Relaxed structures from a DFT study of an adlayer of atomic H on Si-terminated C49-TiSi2(021) (axes a < c < b)

They can include metastable forms and reference structures, such as a clean host or a free molecule. Learned potentials proposed many of the starting structures, and made any amorphous part.

A slab (H32Si60Ti30), relaxed in rev-vdW-DF2 with the first 50 atoms held:
122
Lattice="11.7086 0 0 -1.6479 11.592 0 0 0 25" pbc="T T F"
Si 1.822 2.099 6
Si 10.859 4.418 6
Si 8.188 6.736 6
Si 5.517 9.055 6
Si 2.845 11.373 6
Si 8.806 2.053 6.371
Si 6.135 4.371 6.371
Si 3.464 6.689 6.371
Si 0.793 9.008 6.371
Si 9.83 11.326 6.371
Ti 7.108 0.096 7.026
Ti 4.437 2.414 7.026
Ti 1.766 4.732 7.026
Ti -0.906 7.051 7.026
Ti 8.132 9.369 7.026
Ti 11.299 2.226 7.299
Ti 8.627 4.544 7.299
Ti 5.956 6.863 7.299
Ti 3.285 9.181 7.299
Ti 0.614 11.499 7.299
Si 9.6 0.269 7.954
Si 6.929 2.587 7.954
Si 4.258 4.906 7.954
Si 1.586 7.224 7.954
Si -1.085 9.543 7.954
Si 4.876 0.222 8.325
Si 2.205 2.541 8.325
Si -0.466 4.859 8.325
Si 8.571 7.177 8.325
Si 5.9 9.496 8.325
Si 0.732 0.844 9.162
Si 9.77 3.162 9.162
Si 7.098 5.481 9.162
Si 4.427 7.799 9.162
Si 1.756 10.117 9.162
Si 7.717 0.797 9.533
Si 5.045 3.115 9.533
Si 2.374 5.434 9.533
Si -0.297 7.752 9.533
Si 8.74 10.07 9.533
Ti 3.347 1.158 10.188
Ti 0.676 3.477 10.188
Ti 9.713 5.795 10.188
Ti 7.042 8.114 10.188
Ti 4.371 10.432 10.188
Ti 10.209 0.97 10.46
Ti 7.538 3.289 10.46
Ti 4.866 5.607 10.46
Ti 2.195 7.926 10.46
Ti -0.476 10.244 10.46
Si 5.83 1.345 11.113
Si 3.153 3.659 11.126
Si 0.48 5.992 11.146
Si 9.564 8.27 11.118
Si 6.876 10.598 11.077
Si 1.117 1.302 11.449
Si 10.146 3.613 11.495
Si 7.446 5.859 11.476
Si 4.848 8.218 11.472
Si 2.115 10.505 11.467
Si 8.68 1.899 12.242
Si 3.333 6.588 12.271
Si 9.762 11.224 12.364
Si 6.018 4.236 12.47
Si 0.757 8.964 12.607
Si 1.21 4.191 12.697
Si 7.66 8.863 12.655
Si 5.011 11.085 12.678
Si 3.949 1.91 12.75
Si 10.303 6.49 12.76
Ti 11.298 2.179 13.307
Ti 3.347 9.137 13.264
Ti 0.6 11.575 13.276
Ti 8.583 4.449 13.47
Ti 6.03 6.866 13.464
Ti 7.534 11.381 13.477
Ti 6.494 1.967 13.607
Ti 3.715 4.504 13.569
Ti 1.127 6.656 13.637
Ti 10.106 9.009 13.611
H 7.757 6.114 13.774
Si 3.054 11.527 14.122
Si 5.814 9.421 14.303
Si 2.034 2.433 14.377
H 8.035 2.937 14.608
Si 8.532 7.292 14.589
H 2.622 8.033 14.622
H 2.695 5.769 14.745
H 8.137 0.771 14.76
Si 11.061 4.222 14.813
Si 3.864 7.008 14.838
H 1.512 0.01 14.911
H 3.259 0.04 14.864
Si 9.274 1.987 14.862
H 2.846 3.745 14.948
H 9.635 4.948 14.932
H 0.22 5.537 14.908
H 6.833 7.767 14.88
H 3.317 10.087 14.888
Si 9.924 11.504 14.897
H -0.141 1.696 14.989
H 5.544 0.817 15.12
Si 6.1 4.488 15.099
H 7.733 4.615 15.102
H 5.958 6.159 15.111
H 8.998 8.773 15.063
H -1.354 9.888 15.15
H 8.286 11.072 15.113
H 6.143 2.863 15.199
H 4.479 4.343 15.203
H 1.002 7.213 15.48
Si -0.094 8.328 15.636
H 5.736 9.676 15.787
H 2.01 2.107 15.856
H 8.63 6.652 15.937
H 0.817 9.384 16.194
H -0.552 4.013 16.307
H 3.868 7.047 16.343
H 11.641 0.063 16.399
H 9.317 2.062 16.363
H 6.126 4.594 16.608
H -0.797 7.7 16.808
